Relaxed surfaces of Gd3ZnO (Pm-3m)

Miller indices refer to the conventional cell with roughly a = 4.8 Å. A slab's termination, or an adsorbate's site, needn't be the most stable one. Unless it was free, the lattice is the bulk crystal's, which may come from another functional.

A (100) slab (12 Gd, 4 O and 4 Zn atoms, net moment 0.8 μB), relaxed in r2SCAN with the first 10 atoms held:
20
Lattice="4.7674 0 0 0 4.7674 0 0 0 32.1723" pbc="T T F"
Zn 0 0 12.525
Gd 2.384 2.384 12.483
Gd 2.384 0 14.896
Gd 0 2.384 14.896
O 2.384 2.384 14.87
Zn 0 0 17.318
Gd 2.384 2.384 17.276
Gd 2.384 0 19.689
Gd 0 2.384 19.689
O 2.384 2.384 19.663
Gd 2.384 2.384 7.681
Zn 0 0 8.197
O 2.384 2.384 10.022
Gd 2.384 0 10.113
Gd 0 2.384 10.113
Gd 2.384 2.384 22.061
Zn 0 0 22.205
Gd 2.384 0 24.469
Gd 0 2.384 24.469
O 2.384 2.384 24.507

A (110) slab (24 Gd, 8 O and 8 Zn atoms), relaxed in r2SCAN with the first 16 atoms held:
40
Lattice="6.7421 0 0 0 9.5859 0 0 0 28.8641" pbc="T T F"
Zn 0 0.029 12.747
O 3.371 2.374 12.747
Zn 0 4.822 12.747
Gd 3.371 4.78 12.747
O 3.371 7.167 12.747
Gd 3.371 9.573 12.747
Gd 1.686 2.4 14.432
Gd 5.057 2.4 14.432
Gd 1.686 7.193 14.432
Gd 5.057 7.193 14.432
Zn 3.371 0.029 16.118
O 0 2.374 16.118
Gd 0 4.78 16.118
Zn 3.371 4.822 16.118
O 0 7.167 16.118
Gd 0 9.573 16.118
Gd 2.142 2.422 8.113
Gd 2.142 7.215 8.113
Gd 6.555 4.76 9.154
Gd 6.555 9.553 9.154
O 0.136 2.328 9.291
O 0.136 7.121 9.291
Zn 3.121 0.003 9.703
Zn 3.121 4.796 9.703
Gd 4.862 2.401 10.818
Gd 4.862 7.194 10.818
Gd 1.437 2.412 11.257
Gd 1.437 7.205 11.257
Gd 4.808 2.412 17.607
Gd 4.808 7.205 17.607
Gd 1.491 2.401 18.046
Gd 1.491 7.194 18.046
Zn 6.492 0.003 19.161
Zn 6.492 4.796 19.161
O 3.507 2.328 19.573
O 3.507 7.121 19.573
Gd 3.184 4.76 19.711
Gd 3.184 9.553 19.711
Gd 5.513 2.422 20.752
Gd 5.513 7.215 20.752

A (211) slab (36 Gd, 12 O and 12 Zn atoms), relaxed in r2SCAN with the first 20 atoms held:
60
Lattice="10.706 0 0 -2.1229 10.4466 0 0 0 26.111" pbc="T T F"
Gd 1.095 1.31 11.586
Gd 3.256 3.925 11.593
Gd 5.387 6.534 11.586
Gd 7.548 9.148 11.593
O 3.233 1.745 12.556
Gd 8.609 1.75 12.567
Zn 0.071 4.366 12.577
Gd 2.195 6.973 12.567
O 7.524 6.968 12.556
Zn 4.363 9.589 12.577
Gd 5.387 2.182 13.534
Gd 7.548 4.797 13.541
Gd -1.028 7.406 13.534
Gd 1.133 10.021 13.541
Zn 0.071 0.014 14.525
Gd 2.195 2.622 14.515
O 7.524 2.617 14.504
Zn 4.363 5.238 14.525
O 1.11 7.84 14.504
Gd 6.486 7.845 14.515
Gd 3.339 0.218 7.489
Gd 7.63 5.441 7.489
Gd 6.134 2.317 7.838
Gd -0.28 7.541 7.838
Gd 4.317 4.989 8.621
O 9.557 5.208 8.644
Gd 8.609 10.213 8.621
O 3.143 10.432 8.644
Zn 2.12 2.525 9.041
Zn 6.412 7.748 9.041
Gd 9.406 2.931 9.381
Gd 2.992 8.154 9.381
Gd 7.431 0.063 9.725
Gd 1.016 5.286 9.725
O 9.59 0.863 10.537
O 3.175 6.086 10.537
Gd 4.392 0.929 10.627
Gd 8.683 6.152 10.627
Zn 6.467 3.511 10.726
Zn 0.052 8.734 10.726
Gd 7.546 0.381 15.359
Gd 9.737 2.954 15.409
Gd 1.132 5.604 15.359
Gd 3.323 8.177 15.409
Zn 4.36 0.883 16.205
Zn 8.652 6.106 16.205
O 1.112 3.505 16.505
O 5.403 8.729 16.505
Gd 6.61 3.368 16.663
Gd 0.195 8.591 16.663
Gd 3.304 3.982 17.535
Gd 7.596 9.206 17.535
Gd 1.256 1.348 17.618
Gd 5.547 6.571 17.618
Zn 8.865 1.626 17.876
Zn 2.45 6.85 17.876
O 5.354 4.462 18.042
O -1.06 9.686 18.041
Gd -0.126 4.534 18.218
Gd 4.166 9.758 18.218

A (100) slab (12 Gd, 4 O and 4 Zn atoms, net moment 1.1 μB), relaxed in r2SCAN with the first 10 atoms held:
20
Lattice="4.7674 0 0 0 4.7674 0 0 0 32.2065" pbc="T T F"
Gd 2.384 0 12.509
Gd 0 2.384 12.509
O 2.384 2.384 12.483
Zn 0 0 14.931
Gd 2.384 2.384 14.889
Gd 2.384 0 17.302
Gd 0 2.384 17.302
O 2.384 2.384 17.276
Zn 0 0 19.724
Gd 2.384 2.384 19.682
O 2.384 2.384 7.602
Gd 2.384 0 7.767
Gd 0 2.384 7.767
Zn 0 0 10.089
Gd 2.384 2.384 10.085
Gd 2.384 0 22.093
Gd 0 2.384 22.093
O 2.384 2.384 22.11
Zn 0 0 24.003
Gd 2.384 2.384 24.479

A (310) slab (42 Gd, 14 O and 14 Zn atoms), relaxed in r2SCAN with the first 24 atoms held:
70
Lattice="9.5859 0 0 0 15.0757 0 0 0 25.933" pbc="T T F"
Gd 2.4 2.261 11.459
Gd 7.193 2.261 11.459
Gd 2.4 9.799 11.459
Gd 7.193 9.799 11.459
O 2.374 0 12.213
Gd 4.78 0 12.213
O 7.167 0 12.213
Gd 9.573 0 12.213
Zn 0.029 7.538 12.213
Zn 4.822 7.538 12.213
Gd 2.4 5.277 12.967
Gd 7.193 5.277 12.967
Gd 2.4 12.814 12.967
Gd 7.193 12.814 12.967
Zn 0.029 3.015 13.72
Zn 4.822 3.015 13.72
O 2.374 10.553 13.72
Gd 4.78 10.553 13.72
O 7.167 10.553 13.72
Gd 9.573 10.553 13.72
Gd 2.4 0.754 14.474
Gd 7.193 0.754 14.474
Gd 2.4 8.292 14.474
Gd 7.193 8.292 14.474
O 2.108 13.263 8.035
Zn 4.761 5.798 8.106
Gd 9.539 13.016 8.087
Gd 2.889 11.27 8.388
Gd 2.513 3.616 8.479
Gd 7.122 3.598 8.486
Gd 6.579 11.329 8.563
Gd 9.554 9.526 8.982
Gd 4.799 8.565 9.235
O 2.362 9.074 9.207
O 7.157 9.129 9.176
Zn 0.023 1.54 9.543
Zn 4.795 1.793 9.704
Gd 7.613 6.8 9.729
Gd 2.015 6.8 9.756
Gd 2.58 14.486 9.776
Gd 7.074 14.559 9.786
O 2.355 4.565 10.644
O 7.175 4.553 10.637
Gd 4.783 4.799 10.688
Gd 9.564 4.328 10.794
Zn 9.531 12.034 10.914
Zn 4.743 12.087 10.884
Zn 9.536 13.542 15.049
Zn 4.737 13.594 15.019
Gd 4.771 6.225 15.14
Gd 9.576 5.754 15.246
O 2.382 5.999 15.296
O 7.149 5.988 15.289
Gd 2.28 11.07 16.147
Gd 2.821 3.753 16.204
Gd 6.807 3.753 16.177
Zn 0.003 8.76 16.229
Gd 7.373 11.143 16.158
Zn 4.816 9.014 16.39
O 7.155 1.479 16.727
Gd 0.007 1.989 16.698
O 2.364 1.425 16.757
Gd 4.76 1.027 16.952
Gd 2.329 6.954 17.447
Gd 1.785 14.3 17.371
Gd 7.306 6.937 17.454
Gd 7.682 14.36 17.545
Zn 9.554 4.756 17.828
Gd 4.746 12.612 17.846
O 6.9 12.367 17.898

A (310) slab (42 Gd, 14 O and 14 Zn atoms, net moment 0.2 μB), relaxed in r2SCAN with the first 30 atoms held:
70
Lattice="9.5859 0 0 0 15.0757 0 0 0 26.6868" pbc="T T F"
Zn 0.029 1.508 11.459
Zn 4.822 1.508 11.459
O 2.374 9.045 11.459
Gd 4.78 9.045 11.459
O 7.167 9.045 11.459
Gd 9.573 9.045 11.459
Gd 2.4 6.784 12.213
Gd 7.193 6.784 12.213
Gd 2.4 14.322 12.213
Gd 7.193 14.322 12.213
O 2.374 4.523 12.967
Gd 4.78 4.523 12.967
O 7.167 4.523 12.967
Gd 9.573 4.523 12.967
Zn 0.029 12.061 12.967
Zn 4.822 12.061 12.967
Gd 2.4 2.261 13.72
Gd 7.193 2.261 13.72
Gd 2.4 9.799 13.72
Gd 7.193 9.799 13.72
O 2.374 0 14.474
Gd 4.78 0 14.474
O 7.167 0 14.474
Gd 9.573 0 14.474
Zn 0.029 7.538 14.474
Zn 4.822 7.538 14.474
Gd 2.4 5.277 15.228
Gd 7.193 5.277 15.228
Gd 2.4 12.814 15.228
Gd 7.193 12.814 15.228
Gd 2.482 12.486 7.812
Zn 0.138 10.606 8.921
Zn 4.724 10.5 8.967
Gd 2.684 0.74 9.153
Gd 6.796 0.761 9.198
Gd 2.415 8.257 9.211
Gd 7.19 8.268 9.209
Gd 9.518 13.763 9.838
O 2.371 13.583 9.914
Gd 4.808 13.352 10.011
O 7.177 13.65 9.966
Zn 0.011 6.213 10.411
Zn 4.807 6.214 10.393
Gd 2.415 3.91 10.564
Gd 7.295 3.896 10.578
Gd 7.309 11.329 10.594
Gd 2.27 11.331 10.789
Zn 4.779 3.018 15.847
Zn 0 2.973 15.863
Gd 0.002 10.847 15.922
O 2.362 10.461 15.981
O 7.151 10.546 16.092
Gd 4.719 10.288 16.221
Gd 2.406 0.751 16.735
Gd 7.241 0.739 16.843
Gd 1.845 8.286 16.862
Gd 7.711 8.32 16.958
Zn 9.558 13.755 17.123
Zn 4.896 13.616 17.153
Gd 4.756 6.672 17.306
O 7.18 6.024 17.45
O 2.313 6.087 17.482
Gd 9.557 5.482 17.701
Gd 7.227 11.713 18.183
Gd 2.982 3.895 18.323
Gd 6.547 3.871 18.344
O 2.385 1.714 18.825
O 6.785 1.721 18.828
Gd 0.106 1.973 18.81
Gd 4.686 1.033 19.144

A (221) slab (24 Gd, 8 O and 8 Zn atoms, net moment 0.7 μB), relaxed in r2SCAN with the first 13 atoms held:
40
Lattice="6.7421 0 0 3.371 10.1614 0 0 0 28.0918" pbc="T T F"
Gd 1.686 0.587 12.46
Gd 5.057 0.587 12.46
O 6.742 5.643 12.452
Gd 6.742 7.912 13.25
Zn 3.371 7.952 13.263
O 3.371 0.003 14.042
Gd 5.057 5.108 14.05
Gd 8.428 5.108 14.05
Gd 3.371 2.272 14.84
Zn 6.742 2.312 14.854
O 3.371 4.524 15.632
Gd 5.057 9.63 15.64
Gd 8.428 9.63 15.64
Gd 5.067 7.6 7.781
Gd 8.417 7.6 7.781
Gd 3.371 4.482 8.344
Zn 6.742 4.704 8.725
Gd 1.697 1.532 9.142
Gd 5.045 1.532 9.142
O 3.371 6.721 9.259
Zn 6.742 9.023 10.223
Gd 3.371 8.917 10.307
O 6.742 1.08 10.801
Gd 5.056 6.148 10.837
Gd 8.428 6.148 10.837
Zn 3.371 3.368 11.573
Gd 6.742 3.355 11.572
Zn 6.742 6.82 16.317
Gd 3.371 6.83 16.37
Gd 1.707 4.019 17.271
Gd 5.035 4.019 17.271
O 3.371 9.105 17.251
Zn 3.371 1.094 17.699
Gd 6.742 1.214 18.174
O 6.742 3.448 18.693
Gd 5.05 8.39 18.91
Gd 8.434 8.39 18.91
Zn 3.371 5.807 19.174
Gd 6.742 5.391 19.926
O 6.742 7.519 19.996

A (221) slab (24 Gd, 8 O and 8 Zn atoms, net moment 0.1 μB), relaxed in r2SCAN with the first 15 atoms held:
40
Lattice="6.7421 0 0 3.371 10.1614 0 0 0 27.3111" pbc="T T F"
O 3.371 0.003 11.662
Gd 5.057 5.108 11.671
Gd 8.428 5.108 11.671
Gd 3.371 2.272 12.46
Zn 6.742 2.312 12.474
O 3.371 4.524 13.252
Gd 5.057 9.63 13.261
Gd 8.428 9.63 13.261
Gd 3.371 6.794 14.05
Zn 6.742 6.833 14.064
O 3.371 9.046 14.842
Gd 1.686 3.99 14.851
Gd 5.057 3.99 14.851
Gd 6.742 1.154 15.64
Zn 3.371 1.193 15.654
Gd 3.371 9.312 7.526
Zn 6.742 8.911 8.114
Gd 5.032 6.33 8.49
Gd 8.452 6.33 8.49
O 6.742 1.067 8.568
Gd 6.742 3.344 9.096
Zn 3.371 3.566 9.587
O 6.742 5.561 10.044
Gd 1.714 0.645 10.072
Gd 5.028 0.645 10.072
Gd 6.742 7.902 10.874
Zn 3.371 7.961 10.888
O 6.742 3.402 16.486
Gd 5.06 8.572 16.472
Gd 8.424 8.572 16.472
Gd 6.742 5.756 16.947
Zn 3.371 5.725 17.119
O 6.742 7.924 18.036
Gd 1.678 3.028 18.223
Gd 5.064 3.028 18.223
Zn 3.371 10.126 18.517
Gd 3.371 0.003 19.025
O 3.371 2.152 19.264
Gd 5.046 7.104 19.528
Gd 8.438 7.104 19.528

A (111) slab (24 Gd, 8 O and 8 Zn atoms), relaxed in r2SCAN with the first 20 atoms held:
40
Lattice="6.7421 0 0 0 11.7195 0 0 0 25.0254" pbc="T T F"
Gd 3.371 0.031 10.447
Gd 0 5.891 10.447
Zn 0 0.065 10.471
Gd 1.686 2.975 10.457
Gd 5.057 2.975 10.457
Zn 3.371 5.925 10.471
Gd 1.686 8.834 10.457
Gd 5.057 8.834 10.457
O 3.371 1.984 11.821
O 0 7.843 11.821
Gd 1.686 1.035 13.214
Gd 5.057 1.035 13.214
Zn 0 3.986 13.229
Gd 3.371 3.951 13.205
Gd 1.686 6.895 13.214
Gd 5.057 6.895 13.214
Gd 0 9.811 13.205
Zn 3.371 9.845 13.229
O 0 0.044 14.578
O 3.371 5.904 14.578
Gd 0 2.127 7.467
Gd 3.371 7.987 7.467
Gd 1.711 5.066 7.756
Gd 5.031 5.066 7.756
Gd 1.66 10.926 7.756
Gd 5.082 10.926 7.756
Zn 3.371 2.06 8.028
Zn 0 7.92 8.028
O 0 3.883 9.058
O 3.371 9.743 9.058
Zn 3.371 2.084 15.625
Zn 0 7.943 15.625
Gd 0 2.056 16.029
Gd 3.371 7.916 16.029
Gd 1.708 4.979 16.097
Gd 5.034 4.979 16.097
Gd 1.663 10.839 16.097
Gd 5.079 10.839 16.097
O 0 3.989 16.982
O 3.371 9.849 16.983
